Relaxed structures: R-3c LaCuO3(11-20) on Fm-3m CoSi2(110)

1 cell of LaCuO3(11-20) on 2 of CoSi2(110), with [1-10-1] along [001]; the film is strained by −1.1% and −3.0% in the plane and +2.1% along its normal. The learned potential PET-MAD placed the film on the substrate, for up to three pairs of terminations. DFT then relaxed up to 6 Å on each side of the interface, with the rest of the substrate held and the rest of the film rigid, and the same atoms of each slab alone.

The interface (14 Co, 10 Cu, 10 La, 30 O and 28 Si atoms), relaxed in r2SCAN+rVV10:
92
Lattice="0 5.3079 0 -7.5065 0 0 0 0 40.32" pbc="T T F"
Co -3.758 0.003 7.21
Co -0.004 0.003 7.21
Si -5.633 1.279 7.279
Si -1.879 1.279 7.279
Si -5.633 4.032 7.274
Si -1.88 4.032 7.274
Si -3.753 1.322 9.053
Si 0 1.322 9.053
Co -5.631 2.656 9.08
Co -1.877 2.656 9.08
Si -3.753 3.993 9.053
Si 0 3.993 9.053
Co -3.755 0.001 10.921
Co -0.002 0.001 10.921
Si -5.63 1.327 10.954
Si -1.877 1.327 10.954
Si -5.63 3.986 10.955
Si -1.877 3.986 10.955
Si -3.753 1.327 12.805
Si 0 1.327 12.805
Co -5.63 2.654 12.805
Co -1.877 2.654 12.805
Si -3.753 3.981 12.805
Si 0 3.981 12.805
Si -5.628 1.299 14.648
Si -1.876 1.3 14.648
Si -5.628 4.008 14.65
Si -1.875 4.008 14.65
Co -7.505 0.002 14.703
Co -3.752 5.306 14.694
Co -5.63 2.653 16.487
Co -1.87 2.653 16.487
Si -7.504 1.302 16.587
Si -3.749 1.303 16.572
Si -7.502 4.004 16.58
Si -3.75 4.001 16.573
Si -5.615 1.347 18.294
Si -1.881 1.35 18.299
Si -5.637 3.954 18.299
Si -1.859 3.958 18.295
Co -3.749 5.296 18.542
Co -7.502 0.005 18.584
O -5.598 2.647 19.46
O -1.895 2.658 19.46
O -3.737 5.189 20.512
Cu -5.61 0.003 20.61
O -7.491 0.091 20.606
Cu -1.863 5.307 20.611
La -7.497 2.648 21.246
La -3.743 2.665 21.298
O -1.94 1.33 22.218
O -5.611 3.97 22.215
O -5.535 1.283 22.26
O -1.871 4.017 22.258
O -7.491 2.6 23.586
Cu -1.847 2.643 23.716
Cu -5.63 2.656 23.716
La -3.74 0.004 23.805
O -3.738 2.697 23.836
La -7.494 5.298 23.78
O -1.733 1.245 25.032
O -5.777 4.049 25.032
O -5.745 1.365 25.156
O -1.693 3.93 25.154
O -3.736 5.298 26.195
La -7.489 2.645 26.526
La -3.736 2.646 26.493
Cu -5.612 5.299 26.51
Cu -1.859 5.3 26.51
O -7.489 5.294 26.824
O -2.061 1.409 27.816
O -5.406 3.883 27.815
O -5.408 1.225 28.04
O -2.063 4.068 28.043
O -7.487 2.646 28.993
Cu -5.612 2.63 29.295
Cu -1.857 2.661 29.296
La -7.49 5.298 29.286
La -3.737 5.297 29.372
O -3.735 2.643 29.612
O -5.782 4.059 30.45
O -1.683 1.235 30.451
O -5.799 1.354 30.988
O -1.672 3.939 30.981
O -3.736 5.298 31.9
Cu -1.822 0.119 32.144
La -3.736 2.647 32.054
Cu -5.651 5.171 32.145
La -7.492 2.641 32.207
O -7.491 5.3 32.553
O -1.939 1.7 33.143
O -5.539 3.589 33.141

The strained slab of R-3c LaCuO3(11-20) alone (10 Cu, 10 La and 30 O atoms), relaxed in r2SCAN+rVV10:
50
Lattice="0 5.3079 0 -7.5065 0 0 0 0 26.88" pbc="T T F"
O -5.694 1.669 6.79
O -1.773 3.62 6.79
O -3.733 5.301 7.336
La -3.733 2.644 7.699
Cu -5.569 0.115 7.781
Cu -1.897 5.175 7.782
La -7.487 2.645 7.9
O -7.486 5.297 8.051
O -2.049 1.356 8.935
O -5.415 3.933 8.934
O -5.46 1.23 9.503
O -2.009 4.06 9.503
O -7.487 2.647 10.349
La -7.487 5.299 10.565
Cu -1.861 2.632 10.655
Cu -5.606 2.657 10.655
La -3.734 5.299 10.656
O -3.734 2.643 10.946
O -1.663 1.209 11.885
O -5.803 4.082 11.884
O -5.788 1.426 12.201
O -1.682 3.864 12.201
O -3.734 5.298 13.114
La -7.487 2.645 13.444
La -3.735 2.646 13.412
Cu -5.611 5.299 13.429
Cu -1.858 5.3 13.429
O -7.488 5.294 13.743
O -2.06 1.409 14.735
O -5.405 3.883 14.734
O -5.407 1.225 14.959
O -2.062 4.068 14.962
O -7.486 2.646 15.912
Cu -5.611 2.63 16.214
Cu -1.856 2.662 16.215
La -7.488 5.298 16.205
La -3.735 5.297 16.291
O -3.734 2.643 16.531
O -1.681 1.235 17.37
O -5.78 4.059 17.369
O -5.798 1.355 17.907
O -1.671 3.939 17.9
O -3.735 5.298 18.819
La -3.734 2.647 18.973
Cu -1.821 0.119 19.062
La -7.49 2.642 19.126
Cu -5.65 5.171 19.064
O -7.489 5.3 19.472
O -1.937 1.7 20.062
O -5.537 3.589 20.06

The interface (14 Co, 10 Cu, 10 La, 30 O and 28 Si atoms), relaxed in r2SCAN+rVV10:
92
Lattice="0 5.3079 0 -7.5065 0 0 0 0 40.32" pbc="T T F"
Co -3.758 0.003 7.214
Co -0.004 0.003 7.214
Si -5.633 1.279 7.283
Si -1.879 1.279 7.283
Si -5.633 4.032 7.278
Si -1.88 4.032 7.278
Si -3.753 1.322 9.057
Si 0 1.322 9.057
Co -5.631 2.656 9.084
Co -1.877 2.656 9.084
Si -3.753 3.993 9.057
Si 0 3.993 9.057
Co -3.755 0.001 10.925
Co -0.002 0.001 10.925
Si -5.63 1.327 10.958
Si -1.877 1.327 10.958
Si -5.63 3.986 10.959
Si -1.877 3.986 10.959
Si -3.753 1.327 12.808
Si 0 1.327 12.808
Co -5.63 2.654 12.808
Co -1.877 2.654 12.808
Si -3.753 3.981 12.808
Si 0 3.981 12.808
Co -7.504 0.002 14.707
Si -5.626 1.3 14.653
Si -1.875 1.3 14.654
Si -5.627 4.007 14.655
Si -1.873 4.007 14.655
Co -3.75 5.306 14.699
Co -5.623 2.652 16.494
Co -1.866 2.653 16.494
Si -7.499 1.302 16.591
Si -3.744 1.301 16.578
Si -7.497 4.004 16.584
Si -3.746 4.002 16.58
Si -5.606 1.344 18.299
Si -1.876 1.349 18.305
Si -5.634 3.951 18.307
Si -1.848 3.956 18.302
Co -7.495 0.007 18.584
Co -3.742 5.293 18.553
O -5.591 2.642 19.465
O -1.885 2.655 19.465
O -3.724 5.175 20.514
Cu -1.851 0.003 20.625
O -7.479 0.124 20.6
Cu -5.597 5.3 20.62
La -7.486 2.644 21.258
La -3.731 2.667 21.311
O -1.94 1.32 22.238
O -5.612 3.978 22.203
O -5.506 1.291 22.289
O -1.846 4.005 22.258
O -7.476 2.565 23.598
Cu -5.616 2.643 23.728
Cu -1.832 2.632 23.73
La -3.726 0 23.828
La -7.479 5.283 23.8
O -3.724 2.706 23.851
O -1.725 1.236 25.058
O -5.78 4.018 25.055
O -5.721 1.324 25.155
O -1.662 3.922 25.157
O -3.719 5.28 26.215
La -7.473 2.627 26.545
La -3.72 2.628 26.512
Cu -5.596 5.281 26.529
Cu -1.843 5.281 26.529
O -7.473 5.275 26.844
O -2.045 1.391 27.835
O -5.39 3.864 27.835
O -5.396 1.24 27.926
O -2.082 4.046 28.037
O -7.481 2.7 28.992
Cu -5.608 2.638 29.282
Cu -1.856 2.655 29.3
La -7.485 5.255 29.307
La -3.739 5.283 29.369
O -3.735 2.627 29.61
O -1.674 1.23 30.47
O -5.813 1.288 30.531
O -5.789 3.982 30.84
O -1.666 3.919 30.911
O -3.729 5.18 31.904
Cu -5.641 0.038 32.134
Cu -1.811 0.027 32.139
La -3.725 2.545 32.063
La -7.475 2.523 32.157
O -7.479 5.084 32.527
O -5.54 1.626 33.144
O -1.909 1.629 33.118

The strained slab of R-3c LaCuO3(11-20) alone (10 Cu, 10 La and 30 O atoms), relaxed in r2SCAN+rVV10:
50
Lattice="0 5.3079 0 -7.5065 0 0 0 0 26.88" pbc="T T F"
O -5.676 1.667 6.787
O -1.753 3.614 6.799
O -3.714 5.301 7.325
La -3.716 2.635 7.698
Cu -5.548 0.107 7.773
Cu -1.881 5.164 7.796
La -7.463 2.637 7.901
O -7.463 5.294 8.052
O -2.035 1.348 8.944
O -5.391 3.932 8.923
O -5.427 1.23 9.504
O -1.984 4.05 9.503
O -7.453 2.627 10.349
La -7.461 5.285 10.571
Cu -5.583 2.643 10.662
Cu -1.837 2.622 10.663
La -3.714 5.29 10.665
O -3.719 2.64 10.955
O -1.639 1.2 11.901
O -5.797 4.053 11.905
O -5.762 1.375 12.189
O -1.65 3.859 12.194
O -3.71 5.285 13.126
La -3.71 2.633 13.424
Cu -5.586 5.286 13.441
Cu -1.833 5.286 13.44
La -7.463 2.632 13.456
O -7.463 5.28 13.755
O -2.035 1.396 14.746
O -5.38 3.869 14.746
O -5.386 1.245 14.837
O -2.072 4.051 14.949
O -7.471 2.705 15.903
Cu -5.598 2.643 16.193
Cu -1.846 2.66 16.212
La -7.475 5.26 16.219
La -3.729 5.288 16.28
O -3.725 2.632 16.521
O -1.664 1.236 17.382
O -5.803 1.293 17.442
O -1.656 3.924 17.822
O -5.779 3.987 17.751
O -3.719 5.185 18.815
Cu -5.632 0.043 19.045
Cu -1.801 0.032 19.05
La -3.715 2.55 18.974
La -7.466 2.528 19.069
O -7.47 5.089 19.438
O -1.899 1.633 20.03
O -5.53 1.631 20.055
